Relaxed structures: P63/mmc Ti2AlN(0001) on Pnma SrNbO3(100)

12 cells of Ti2AlN(0001) on 2 of SrNbO3(100), with [11-20] along [001]; the film is strained by +4.2% and −4.5% in the plane and +0.2% along its normal. The learned potential PET-MAD placed the film on the substrate, for up to three pairs of terminations. DFT then relaxed up to 6 Å on each side of the interface, with the rest of the substrate held and the rest of the film rigid, and the same atoms of each slab alone.

The interface (24 Al, 24 N, 20 Nb, 60 O, 20 Sr and 48 Ti atoms), relaxed in r2SCAN+rVV10:
196
Lattice="5.6838 0 0 0 16.1028 0 0 0 40.32" pbc="T T F"
O 4.549 4.094 7.018
O 4.548 7.982 7.018
O 4.549 12.146 7.018
O 4.548 16.034 7.018
Sr 0.08 2.014 7.846
Sr 0.08 10.065 7.846
Nb 3.015 4.044 8.031
O 2.626 6.039 8.007
Nb 3.015 8.032 8.033
Nb 3.015 12.095 8.031
O 2.626 14.091 8.007
Nb 3.015 16.083 8.033
O 2.966 2.013 8.111
Sr 0.088 6.037 8.08
O 2.966 10.065 8.111
Sr 0.088 14.089 8.08
O 1.205 0.122 9.235
O 1.206 3.905 9.235
O 1.205 8.174 9.235
O 1.206 11.957 9.235
O 3.987 4.153 9.739
O 3.985 7.921 9.741
O 3.987 12.205 9.739
O 3.985 15.972 9.741
Sr 2.817 2.01 10.782
O 0.174 6.039 10.831
Sr 2.817 10.062 10.782
O 0.174 14.091 10.831
Nb 5.682 0.005 10.853
O 5.512 2.014 10.886
Nb 5.682 4.022 10.853
Nb 5.682 8.057 10.853
O 5.512 10.065 10.886
Nb 5.682 12.073 10.853
Sr 2.819 6.035 10.979
Sr 2.819 14.086 10.979
O 1.557 0.128 12.151
O 1.557 3.897 12.151
O 1.557 8.18 12.151
O 1.557 11.949 12.151
O 4.399 4.154 12.423
O 4.399 7.923 12.423
O 4.399 12.205 12.423
O 4.399 15.975 12.423
Sr 0.002 2.013 13.647
Sr 0.002 10.064 13.647
Nb 2.842 0 13.706
O 3.021 2.013 13.724
Nb 2.842 4.026 13.706
O 2.663 6.039 13.689
Nb 2.842 8.051 13.706
O 3.021 10.064 13.724
Nb 2.842 12.077 13.706
O 2.663 14.09 13.689
Sr 5.681 6.039 13.766
Sr 5.681 14.09 13.766
O 1.285 0.128 14.989
O 1.285 3.897 14.989
O 1.285 8.18 14.989
O 1.285 11.949 14.989
O 4.143 4.191 15.248
O 4.161 7.899 15.196
O 4.127 12.233 15.242
O 4.135 15.954 15.248
Sr 2.858 2.018 16.516
O 5.439 2.028 16.45
O 0.198 6.042 16.53
Nb 5.664 8.068 16.527
O 5.465 10.073 16.453
O 0.158 14.11 16.545
Nb 5.68 0.037 16.559
Nb 0.01 4.022 16.556
Sr 2.86 6.053 16.565
Sr 2.812 10.057 16.609
Nb 5.641 12.076 16.553
Sr 2.822 14.088 16.599
O 1.531 0.317 17.803
O 1.558 3.742 17.785
O 4.266 7.991 17.933
O 1.403 8.254 17.95
O 1.46 11.898 17.856
O 4.445 4.106 18.123
O 4.317 12.154 18.112
O 4.421 16.081 18.119
O 2.59 6.038 18.933
Sr 5.648 10.021 19.043
O 2.514 14.172 18.981
Sr 0.074 2.061 19.129
Sr 0.111 6.142 19.137
Sr 0.033 14.119 19.118
Nb 2.908 4.141 19.536
Nb 2.906 8.019 19.584
O 2.921 10.043 19.638
Nb 2.789 12.118 19.608
Nb 2.904 16.063 19.56
O 3.094 2.059 19.755
O 1.027 4.133 20.591
O 1.04 0.337 20.738
O 4.93 8.403 20.738
O 0.953 11.395 20.77
Ti 3.686 2.216 21.807
Ti 2.369 10.268 21.815
Ti 5.179 4.732 21.978
Ti 2.281 4.897 22.03
Ti 0.875 7.65 22.03
Ti 5.172 15.665 22.009
Ti 0.881 2.252 22.102
Ti 3.744 7.585 22.109
Ti 5.204 10.326 22.066
Ti 0.921 12.884 22.093
Ti 3.728 13.002 22.094
Ti 2.291 15.646 22.122
N 2.318 1.316 23.181
N 5.148 1.313 23.151
N 3.721 3.989 23.192
N 5.178 6.637 23.164
N 2.294 6.691 23.195
N 0.919 9.381 23.151
N 3.749 9.384 23.159
N 2.337 12.038 23.235
N 5.167 12.059 23.221
N 0.875 14.734 23.23
N 3.751 14.766 23.221
N 0.881 3.998 23.252
Ti 3.746 0.435 24.342
Ti 2.322 3.078 24.348
Ti 5.132 3.073 24.344
Ti 0.886 5.777 24.349
Ti 3.737 5.774 24.333
Ti 2.316 8.486 24.345
Ti 0.884 0.403 24.377
Ti 5.163 8.465 24.358
Ti 0.914 11.127 24.363
Ti 3.747 11.129 24.358
Ti 2.325 13.847 24.384
Ti 5.159 13.83 24.371
Al 0.896 2.137 26.595
Al 3.738 2.137 26.595
Al 2.317 4.821 26.595
Al 5.159 4.821 26.595
Al 0.896 7.505 26.595
Al 3.738 7.505 26.595
Al 2.317 10.188 26.595
Al 5.159 10.188 26.595
Al 0.896 12.872 26.595
Al 3.738 12.872 26.595
Al 2.317 15.556 26.595
Al 5.159 15.556 26.595
Ti 0.896 0.377 28.805
Ti 3.738 0.377 28.805
Ti 2.317 3.061 28.805
Ti 5.159 3.061 28.805
Ti 0.896 5.744 28.805
Ti 3.738 5.744 28.805
Ti 2.317 8.428 28.805
Ti 5.159 8.428 28.805
Ti 0.896 11.112 28.805
Ti 3.738 11.112 28.805
Ti 2.317 13.796 28.805
Ti 5.159 13.796 28.805
N 2.316 1.284 29.972
N 5.158 1.284 29.972
N 0.895 3.968 29.972
N 3.737 3.968 29.972
N 2.316 6.652 29.972
N 5.158 6.652 29.972
N 0.895 9.336 29.972
N 3.737 9.336 29.972
N 2.316 12.02 29.972
N 5.158 12.02 29.972
N 0.895 14.704 29.972
N 3.737 14.704 29.972
Ti 0.897 2.188 31.138
Ti 3.739 2.188 31.138
Ti 2.317 4.872 31.138
Ti 5.159 4.872 31.138
Ti 0.897 7.556 31.138
Ti 3.739 7.556 31.138
Ti 2.317 10.239 31.138
Ti 5.159 10.239 31.138
Ti 0.897 12.923 31.138
Ti 3.739 12.923 31.138
Ti 2.317 15.607 31.138
Ti 5.159 15.607 31.138
Al 0.897 0.453 33.369
Al 3.739 0.453 33.369
Al 2.318 3.137 33.369
Al 5.16 3.137 33.369
Al 0.897 5.82 33.369
Al 3.739 5.82 33.369
Al 2.318 8.504 33.369
Al 5.16 8.504 33.369
Al 0.897 11.188 33.369
Al 3.739 11.188 33.369
Al 2.318 13.872 33.369
Al 5.16 13.872 33.369

The strained slab of P63/mmc Ti2AlN(0001) alone (24 Al, 24 N and 48 Ti atoms), relaxed in r2SCAN+rVV10:
96
Lattice="5.6838 0 0 0 16.1028 0 0 0 25.6" pbc="T T F"
Ti 0.883 2.275 7.138
Ti 3.725 2.275 7.138
Ti 2.304 4.958 7.138
Ti 5.146 4.958 7.138
Ti 0.883 7.642 7.138
Ti 3.725 7.642 7.138
Ti 2.304 10.326 7.138
Ti 5.146 10.326 7.138
Ti 0.883 13.01 7.138
Ti 3.725 13.01 7.138
Ti 2.304 15.694 7.138
Ti 5.146 15.694 7.138
N 2.304 1.378 8.272
N 5.146 1.378 8.272
N 0.883 4.061 8.272
N 3.725 4.061 8.272
N 2.304 6.745 8.272
N 5.146 6.745 8.272
N 0.883 9.429 8.272
N 3.725 9.429 8.272
N 2.304 12.113 8.272
N 5.146 12.113 8.272
N 0.883 14.797 8.272
N 3.725 14.797 8.272
Ti 0.883 0.484 9.438
Ti 3.725 0.484 9.438
Ti 2.304 3.168 9.438
Ti 5.146 3.168 9.438
Ti 0.883 5.851 9.438
Ti 3.725 5.851 9.438
Ti 2.304 8.535 9.438
Ti 5.146 8.535 9.438
Ti 0.883 11.219 9.438
Ti 3.725 11.219 9.438
Ti 2.304 13.903 9.438
Ti 5.146 13.903 9.438
Al 0.883 2.217 11.681
Al 3.725 2.217 11.681
Al 2.304 4.901 11.681
Al 5.146 4.901 11.681
Al 0.883 7.585 11.681
Al 3.725 7.585 11.681
Al 2.304 10.269 11.681
Al 5.146 10.269 11.681
Al 0.883 12.953 11.681
Al 3.725 12.953 11.681
Al 2.304 15.636 11.681
Al 5.146 15.636 11.681
Ti 0.884 0.457 13.892
Ti 3.726 0.457 13.892
Ti 2.305 3.141 13.892
Ti 5.146 3.141 13.892
Ti 0.884 5.825 13.892
Ti 3.726 5.825 13.892
Ti 2.305 8.509 13.892
Ti 5.146 8.509 13.892
Ti 0.884 11.193 13.892
Ti 3.726 11.193 13.892
Ti 2.305 13.876 13.892
Ti 5.146 13.876 13.892
N 2.304 1.365 15.059
N 5.146 1.365 15.059
N 0.883 4.049 15.059
N 3.725 4.049 15.059
N 2.304 6.733 15.059
N 5.146 6.733 15.059
N 0.883 9.416 15.059
N 3.725 9.416 15.059
N 2.304 12.1 15.059
N 5.146 12.1 15.059
N 0.883 14.784 15.059
N 3.725 14.784 15.059
Ti 0.884 2.269 16.225
Ti 3.726 2.269 16.225
Ti 2.305 4.952 16.225
Ti 5.147 4.952 16.225
Ti 0.884 7.636 16.225
Ti 3.726 7.636 16.225
Ti 2.305 10.32 16.225
Ti 5.147 10.32 16.225
Ti 0.884 13.004 16.225
Ti 3.726 13.004 16.225
Ti 2.305 15.688 16.225
Ti 5.147 15.688 16.225
Al 0.885 0.533 18.456
Al 3.727 0.533 18.456
Al 2.305 3.217 18.456
Al 5.147 3.217 18.456
Al 0.885 5.901 18.456
Al 3.727 5.901 18.456
Al 2.305 8.585 18.456
Al 5.147 8.585 18.456
Al 0.885 11.268 18.456
Al 3.727 11.268 18.456
Al 2.305 13.952 18.456
Al 5.147 13.952 18.456
